Relaxed structures from a DFT study of one Cu atom on free-standing monolayer 1H-TaS2 with O in place of one S of the upper face

They can include metastable forms and reference structures, such as a clean host or a free molecule. Learned potentials proposed many of the starting structures, and made any amorphous part.

A slab (CuOS31Ta16), relaxed in rev-vdW-DF2:
49
Lattice="13.3021 0 0 -6.6511 11.52 0 0 0 17" pbc="T T F"
S -6.636 11.511 6.376
S 3.321 0.022 6.606
S 6.652 0.014 6.589
S 9.936 0.007 6.566
S 1.698 2.866 6.556
S 4.989 2.884 6.639
S 8.306 2.886 6.597
S 11.611 2.912 6.561
S 3.348 5.745 6.583
S 9.964 5.749 6.59
S -0.008 5.772 6.577
S 6.648 5.757 6.644
S -1.662 8.642 6.571
S 1.647 8.642 6.571
S 5.017 8.619 6.553
S 8.292 8.634 6.599
Ta 11.702 0.927 7.975
Ta 1.557 0.933 8.097
Ta 0.032 3.819 8.098
Ta -1.689 6.731 8.143
Ta 1.691 6.712 8.129
Ta -3.314 9.587 8.142
Ta -0.015 9.616 8.144
Ta 3.355 9.573 8.099
Ta 6.624 9.7 8.092
Ta 5.014 0.94 8.181
Ta 8.298 0.984 8.167
Ta 3.296 3.846 8.17
Ta 6.69 3.814 8.203
Ta 9.951 3.837 8.167
Ta 4.964 6.749 8.17
Ta 8.348 6.718 8.18
O 13.285 0.007 9.148
S 3.245 0.015 9.684
S 1.636 2.825 9.701
S -1.604 2.857 9.684
S 4.964 2.879 9.733
S 0.007 5.748 9.671
S -3.312 5.753 9.743
S 3.322 5.761 9.732
S 6.641 5.782 9.728
S -1.662 8.642 9.718
S 1.675 8.641 9.678
S 5.023 8.695 9.701
S 8.259 8.705 9.688
S 0.012 11.51 9.745
S 3.375 11.48 9.678
S 8.336 2.868 9.769
Cu 11.877 0.82 10.624

A slab (CuOS31Ta16), relaxed in rev-vdW-DF2:
49
Lattice="13.3021 0 0 -6.6511 11.52 0 0 0 17" pbc="T T F"
S -6.645 11.516 6.508
S 1.686 2.88 6.649
S 3.319 0.021 6.689
S 6.644 0.008 6.681
S 9.959 0.023 6.747
S 4.973 2.881 6.693
S 8.308 2.891 6.698
S 11.614 2.885 6.671
S 3.334 5.744 6.669
S 0 5.77 6.692
S 6.648 5.756 6.722
S 9.973 5.754 6.673
S -1.651 8.643 6.663
S 5.006 8.614 6.7
S 8.301 8.633 6.672
S 1.663 8.654 6.695
Ta 11.739 0.939 8.183
Ta 1.585 0.965 8.193
Ta 0.026 3.802 8.215
Ta -1.684 6.733 8.236
Ta 1.709 6.715 8.246
Ta -3.314 9.597 8.225
Ta -0.009 9.618 8.248
Ta 3.346 9.567 8.249
Ta 6.646 9.682 8.176
Ta 5.007 0.975 8.262
Ta 8.243 0.992 8.269
Ta 3.314 3.843 8.258
Ta 6.63 3.799 8.278
Ta 9.971 3.849 8.255
Ta 4.944 6.691 8.263
Ta 8.337 6.72 8.253
O -6.606 11.517 9.266
S 3.254 0.004 9.773
S 9.986 0.033 9.831
S 1.641 2.835 9.805
S 11.657 2.842 9.779
S 4.956 2.874 9.841
S 8.32 2.896 9.838
S 3.311 5.742 9.845
S -3.318 5.762 9.826
S -0.006 5.751 9.772
S 6.654 5.766 9.807
S -1.668 8.644 9.809
S 1.66 8.648 9.806
S 8.282 8.693 9.775
S -0.019 11.51 9.844
S 5.029 8.627 9.862
Cu 5.299 10.757 10.492

A slab (CuOS31Ta16), relaxed in rev-vdW-DF2:
49
Lattice="13.3021 0 0 -6.6511 11.52 0 0 0 17" pbc="T T F"
S 13.259 0.023 6.287
S 6.619 0.034 6.485
S 9.938 0.05 6.516
S 3.285 0.061 6.531
S 1.649 2.895 6.486
S 4.946 2.904 6.529
S 8.284 2.898 6.536
S 11.572 2.892 6.504
S -0.039 5.785 6.505
S 3.302 5.77 6.481
S 6.61 5.782 6.538
S 9.928 5.767 6.483
S 4.971 8.649 6.487
S 8.24 8.645 6.518
S -1.679 8.653 6.514
S 1.619 8.662 6.498
Ta 11.71 0.933 8.025
Ta 1.496 0.952 8.017
Ta -0.03 3.828 8.035
Ta -3.368 9.615 7.993
Ta 3.31 9.616 8.039
Ta 6.588 9.747 8.012
Ta 5.003 0.978 8.079
Ta 8.25 0.965 8.09
Ta 6.623 3.845 8.099
Ta 3.278 3.882 8.077
Ta 9.945 3.889 8.088
Ta -1.738 6.708 8.058
Ta 1.666 6.726 8.053
Ta 4.917 6.745 8.077
Ta 8.313 6.713 8.078
Ta -0.019 9.666 8.061
O 13.272 0.01 9.052
S 10.002 0.032 9.597
S 3.23 0.069 9.611
S 1.604 2.849 9.61
S 11.619 2.846 9.605
S 4.934 2.898 9.645
S -0.036 5.766 9.594
S 6.611 5.796 9.634
S -1.659 8.638 9.631
S 1.637 8.666 9.605
S 4.99 8.711 9.608
S 8.203 8.687 9.619
S 6.617 0.012 9.676
S 8.297 2.892 9.652
S 3.283 5.781 9.661
S 9.946 5.779 9.675
Cu -3.366 9.625 10.713

A slab (CuOS31Ta16), relaxed in rev-vdW-DF2:
49
Lattice="13.3021 0 0 -6.6511 11.52 0 0 0 17" pbc="T T F"
Cu 11.581 0.991 6.33
S -6.597 11.49 7.241
S 1.695 2.881 7.448
S 5.004 8.614 7.447
S 3.324 0.02 7.513
S 6.641 0.009 7.507
S 9.93 -0.001 7.499
S -1.687 2.922 7.491
S 4.981 2.891 7.526
S 8.306 2.886 7.504
S 3.339 5.749 7.481
S -0.006 5.769 7.505
S 6.639 5.759 7.534
S 9.962 5.761 7.507
S -1.663 8.643 7.479
S 1.65 8.641 7.498
S 8.294 8.633 7.504
Ta 1.578 0.978 9.009
Ta 0.058 3.809 9.031
Ta 3.377 9.553 9.032
Ta 6.598 9.662 9.004
Ta 11.756 0.9 9.051
Ta 5.002 0.973 9.086
Ta 8.274 0.992 9.085
Ta 6.667 3.822 9.095
Ta 3.296 3.855 9.07
Ta 9.934 3.853 9.084
Ta -1.679 6.738 9.06
Ta 1.702 6.706 9.054
Ta 4.953 6.743 9.07
Ta 8.315 6.714 9.085
Ta -3.321 9.59 9.052
Ta -0.016 9.601 9.061
O -6.604 11.489 9.975
S 3.25 0.008 10.591
S 10.024 0.003 10.559
S 1.652 2.828 10.626
S 11.657 2.838 10.565
S 4.961 2.889 10.642
S -0.006 5.748 10.592
S -3.32 5.768 10.647
S 3.323 5.759 10.649
S 6.631 5.778 10.634
S -1.67 8.647 10.634
S 1.668 8.651 10.6
S 5.031 8.679 10.625
S 8.266 8.704 10.596
S -0.006 11.507 10.649
S 8.319 2.879 10.67

A slab (CuOS31Ta16), relaxed in rev-vdW-DF2:
49
Lattice="13.3021 0 0 -6.6511 11.52 0 0 0 17" pbc="T T F"
Cu 4.941 10.565 6.511
S 0.16 0.077 6.932
S 9.84 0.1 7.216
S 11.608 2.902 7.244
S 5.026 8.481 7.163
S 1.626 8.635 7.247
S 8.32 8.617 7.248
S 3.345 0.032 7.322
S 6.613 0.017 7.3
S 1.714 2.894 7.269
S 4.979 2.884 7.331
S 8.286 2.907 7.329
S 3.333 5.718 7.273
S -0.006 5.765 7.293
S 9.965 5.75 7.279
S -1.659 8.644 7.27
S 6.656 5.735 7.353
Ta 11.759 0.949 8.726
Ta 6.665 9.685 8.716
Ta 1.574 0.966 8.81
Ta 0.022 3.791 8.806
Ta -1.695 6.726 8.84
Ta 1.717 6.714 8.828
Ta -3.33 9.589 8.83
Ta -0.006 9.612 8.842
Ta 3.347 9.556 8.751
Ta 5.008 0.987 8.907
Ta 8.23 0.99 8.888
Ta 6.625 3.805 8.926
Ta 3.325 3.853 8.892
Ta 9.975 3.851 8.864
Ta 4.935 6.687 8.878
Ta 8.341 6.726 8.868
O 6.653 11.484 9.702
S 10.052 -0.001 10.27
S 5.042 8.701 10.311
S 3.243 0 10.389
S 1.637 2.829 10.414
S 11.656 2.799 10.355
S -0.001 5.747 10.362
S -3.313 5.76 10.44
S 6.654 5.791 10.434
S -1.667 8.644 10.407
S 1.686 8.662 10.362
S 8.244 8.712 10.362
S 4.953 2.88 10.489
S 8.339 2.886 10.461
S 3.306 5.766 10.463
S -0.007 11.492 10.463

A slab (CuOS31Ta16), relaxed in rev-vdW-DF2:
49
Lattice="13.3021 0 0 -6.6511 11.52 0 0 0 17" pbc="T T F"
Cu -4.96 10.561 6.525
S 13.13 0.089 6.91
S 3.459 0.102 7.19
S 1.691 2.903 7.221
S 8.278 8.477 7.154
S -1.635 8.632 7.225
S 4.978 8.611 7.224
S 6.68 0.019 7.28
S 9.947 0.033 7.307
S 5.008 2.909 7.311
S 8.315 2.882 7.32
S 11.585 2.894 7.272
S 3.334 5.749 7.254
S 6.641 5.734 7.333
S 9.966 5.72 7.266
S -0.004 5.765 7.275
S 1.65 8.645 7.26
Ta 1.549 0.96 8.708
Ta -3.335 9.57 8.737
Ta 6.618 9.683 8.698
Ta 11.731 0.943 8.796
Ta 0.001 3.798 8.793
Ta 3.319 3.858 8.847
Ta -1.708 6.722 8.814
Ta 1.704 6.716 8.822
Ta -0.007 9.616 8.823
Ta 3.339 9.582 8.809
Ta 5.064 0.993 8.866
Ta 8.287 0.981 8.893
Ta 6.673 3.812 8.911
Ta 9.965 3.852 8.882
Ta 4.951 6.726 8.85
Ta 8.352 6.679 8.863
O 6.663 11.489 9.686
S 3.246 0 10.258
S 1.645 2.797 10.347
S -0.007 5.749 10.348
S 5.056 8.707 10.349
S 8.259 8.707 10.282
S 10.048 0.001 10.372
S 11.662 2.827 10.387
S 4.954 2.884 10.443
S -3.312 5.772 10.446
S 3.307 5.761 10.429
S 6.64 5.791 10.421
S 1.659 8.646 10.379
S -1.693 8.66 10.352
S -0.007 11.492 10.446
S 8.338 2.877 10.475

A slab (CuOS31Ta16), relaxed in rev-vdW-DF2:
49
Lattice="13.3021 0 0 -6.6511 11.52 0 0 0 17" pbc="T T F"
S 6.65 11.512 6.287
S 3.322 0.019 6.506
S 6.649 0.009 6.488
S 9.97 0.019 6.506
S 1.699 2.861 6.517
S 4.986 2.877 6.538
S 8.313 2.877 6.531
S 11.599 2.862 6.528
S -0.006 5.786 6.53
S 3.343 5.756 6.481
S 6.649 5.773 6.546
S 9.958 5.759 6.483
S -1.661 8.641 6.494
S 1.655 8.642 6.502
S 5.011 8.622 6.497
S 8.285 8.627 6.508
Ta 1.553 0.888 8.016
Ta 11.745 0.876 8.017
Ta 0.008 3.824 7.992
Ta -3.338 9.589 8.044
Ta 3.351 9.589 8.041
Ta 6.637 9.71 8.021
Ta 5.008 0.938 8.079
Ta 8.292 0.946 8.08
Ta 6.657 3.849 8.101
Ta 3.331 3.889 8.08
Ta 9.956 3.892 8.081
Ta -1.725 6.721 8.062
Ta 1.726 6.711 8.06
Ta 4.949 6.721 8.09
Ta 8.35 6.715 8.091
Ta -0.007 9.624 8.058
O -6.648 11.514 9.054
S 3.259 0.005 9.597
S 10.033 0.005 9.597
S 1.681 2.808 9.625
S 11.62 2.809 9.616
S 4.974 2.873 9.639
S 8.326 2.872 9.647
S -0.003 5.804 9.619
S 6.648 5.787 9.646
S -1.673 8.65 9.617
S 1.67 8.652 9.606
S 5.029 8.687 9.615
S 8.267 8.693 9.607
S -3.324 5.768 9.683
S 3.322 5.766 9.681
S -0.002 11.51 9.662
Cu -0.004 3.838 10.713
